Relaxed structures: WSi2N4 on WSeTe

In the stack, the two sheets are strained by up to about 3% to share a cell.

The stack (N16Se3Si8Te3W7), relaxed in r2SCAN+rVV10:
37
Lattice="5.8574 0 0 -2.9287 5.0727 0 0 0 27.9791" pbc="T T F"
Se 1.952 0.001 6.984
Se 4.88 1.69 6.985
Se 1.953 3.382 6.984
W 2.927 1.691 8.614
W 0.001 3.383 8.609
W 2.928 5.072 8.614
Te -0.974 1.696 10.485
Te 1.949 3.382 10.488
Te -0.975 5.068 10.486
N 1.773 1.019 14.03
N 4.701 1.012 14.034
N 0.308 3.551 14.025
N 3.24 3.552 14.028
Si 0.308 1.861 14.51
Si 3.238 1.861 14.512
Si -1.155 4.398 14.507
Si 1.773 4.395 14.509
N 0.31 1.862 16.246
N 3.239 1.861 16.247
N -1.154 4.398 16.245
N 1.774 4.396 16.245
W 0.31 0.17 17.494
W 3.239 0.17 17.494
W -1.154 2.707 17.494
W 1.775 2.706 17.495
N 0.311 1.861 18.742
N 3.239 1.861 18.742
N -1.154 4.397 18.742
N 1.775 4.397 18.742
Si 0.311 1.861 20.482
Si 3.239 1.861 20.482
Si -1.154 4.397 20.482
Si 1.775 4.397 20.482
N 1.775 1.015 20.961
N 4.704 1.015 20.961
N 0.311 3.552 20.961
N 3.24 3.552 20.961
